Relaxed surfaces of B6C (R-3m)

Miller indices refer to the conventional cell with roughly a = 5.6 Å, c = 12.2 Å. A slab's termination, or an adsorbate's site, needn't be the most stable one. Unless it was free, the lattice is the bulk crystal's, which may come from another functional.

A (10-14) slab with O added as an adsorbate (36 B, 6 C and 1 O atoms), relaxed in r2SCAN with the first 21 atoms held:
43
Lattice="5.5411 0 0 0 7.5846 0 0 0 19.6564" pbc="T T F"
B 1.976 1.006 5.625
B 3.565 1.006 5.625
B 2.771 5.825 5.738
B 1.212 7.105 5.686
B 4.329 7.105 5.686
B 0 3.4 5.798
C 0 6.306 5.932
C 2.771 4.436 5.972
B 0.913 2.106 6.358
B 4.628 2.106 6.358
B 1.457 3.847 6.524
B 4.084 3.847 6.524
B 2.771 7.271 6.541
B 0 4.895 6.61
B 0 1.679 7.862
B 1.457 2.753 7.956
B 4.084 2.753 7.956
B 0.914 4.473 8.143
B 4.627 4.473 8.143
B 2.771 6.998 8.242
C 2.771 2.178 8.523
C 0 0.346 8.65
B 0 3.091 8.9
B 1.852 5.625 9.017
B 3.69 5.625 9.017
B 1.318 7.352 9.204
B 4.223 7.352 9.204
B 2.771 0.831 9.287
B 2.771 5.195 10.547
B 0 3.004 10.609
B 1.318 6.259 10.629
B 4.223 6.259 10.629
B 1.895 0.386 10.778
B 3.646 0.386 10.778
C 2.771 3.776 11.217
C 0 5.718 11.189
B 1.438 3.153 11.404
B 4.103 3.153 11.404
B 2.771 6.669 11.351
B 0 4.327 11.482
B 1.054 1.504 11.682
B 4.487 1.504 11.682
O 0 1.027 12.428

A (10-14) slab (36 B and 6 C atoms), relaxed in r2SCAN with the first 21 atoms held:
42
Lattice="5.5411 0 0 0 7.5846 0 0 0 19.6564" pbc="T T F"
B 1.976 1.006 5.625
B 3.565 1.006 5.625
B 2.771 5.825 5.738
B 1.212 7.105 5.686
B 4.329 7.105 5.686
B 0 3.4 5.798
C 0 6.306 5.932
C 2.771 4.436 5.972
B 0.913 2.106 6.358
B 4.628 2.106 6.358
B 1.457 3.847 6.524
B 4.084 3.847 6.524
B 2.771 7.271 6.541
B 0 4.895 6.61
B 0 1.679 7.862
B 1.457 2.753 7.956
B 4.084 2.753 7.956
B 0.914 4.473 8.143
B 4.627 4.473 8.143
B 2.771 6.998 8.242
C 2.771 2.178 8.523
C 0 0.336 8.634
B 0 3.101 8.914
B 1.857 5.625 9.013
B 3.684 5.625 9.013
B 1.313 7.344 9.201
B 4.228 7.344 9.201
B 2.771 0.835 9.295
B 2.771 5.203 10.546
B 0 2.829 10.614
B 1.313 6.25 10.631
B 4.228 6.25 10.631
B 1.859 0.405 10.798
B 3.683 0.405 10.798
C 2.771 3.793 11.226
C 0 5.659 11.184
B 0 4.272 11.423
B 2.771 6.696 11.359
B 0.796 1.509 11.526
B 4.745 1.509 11.526
B 1.555 2.998 11.473
B 3.986 2.998 11.473

A (10-14) slab (36 B and 6 C atoms), relaxed in HSE06+D4 with the first 21 atoms held:
42
Lattice="5.5411 0 0 0 7.5846 0 0 0 19.6564" pbc="T T F"
B 1.976 1.006 5.625
B 3.565 1.006 5.625
B 2.771 5.825 5.738
B 1.212 7.105 5.686
B 4.329 7.105 5.686
B 0 3.4 5.798
C 0 6.306 5.932
C 2.771 4.436 5.972
B 0.913 2.106 6.358
B 4.628 2.106 6.358
B 1.457 3.847 6.524
B 4.084 3.847 6.524
B 2.771 7.271 6.541
B 0 4.895 6.61
B 0 1.679 7.862
B 1.457 2.753 7.956
B 4.084 2.753 7.956
B 0.914 4.473 8.143
B 4.627 4.473 8.143
B 2.771 6.998 8.242
C 2.771 2.178 8.523
C 0 0.333 8.628
B 0 3.101 8.904
B 1.859 5.628 8.996
B 3.682 5.628 8.996
B 1.319 7.34 9.187
B 4.222 7.34 9.187
B 2.771 0.824 9.284
B 2.771 5.202 10.512
B 0 2.807 10.584
B 1.313 6.245 10.608
B 4.228 6.245 10.608
B 1.857 0.408 10.77
B 3.684 0.408 10.77
C 2.771 3.776 11.16
C 0 5.664 11.162
B 0 4.281 11.343
B 2.771 6.699 11.324
B 1.578 2.962 11.401
B 3.963 2.962 11.401
B 0.783 1.494 11.51
B 4.758 1.494 11.51

A (10-14) slab with O added as an adsorbate (36 B, 6 C and 1 O atoms), relaxed in HSE06+D4 with the first 21 atoms held:
43
Lattice="5.5411 0 0 0 7.5846 0 0 0 19.6564" pbc="T T F"
B 1.976 1.006 5.625
B 3.565 1.006 5.625
B 2.771 5.825 5.738
B 1.212 7.105 5.686
B 4.329 7.105 5.686
B 0 3.4 5.798
C 0 6.306 5.932
C 2.771 4.436 5.972
B 0.913 2.106 6.358
B 4.628 2.106 6.358
B 1.457 3.847 6.524
B 4.084 3.847 6.524
B 2.771 7.271 6.541
B 0 4.895 6.61
B 0 1.679 7.862
B 1.457 2.753 7.956
B 4.084 2.753 7.956
B 0.914 4.473 8.143
B 4.627 4.473 8.143
B 2.771 6.998 8.242
C 2.771 2.178 8.523
C 0 0.341 8.639
B 0 3.089 8.893
B 1.856 5.628 8.998
B 3.686 5.628 8.998
B 1.321 7.344 9.186
B 4.22 7.344 9.186
B 2.771 0.821 9.273
B 2.771 5.195 10.512
B 0 3.001 10.594
B 1.318 6.256 10.601
B 4.223 6.256 10.601
B 1.894 0.381 10.745
B 3.647 0.381 10.745
C 2.771 3.776 11.171
C 0 5.73 11.164
B 1.449 3.144 11.339
B 4.092 3.144 11.339
B 2.771 6.668 11.312
B 0 4.346 11.407
B 1.055 1.494 11.641
B 4.486 1.494 11.641
O 0 1.032 12.382
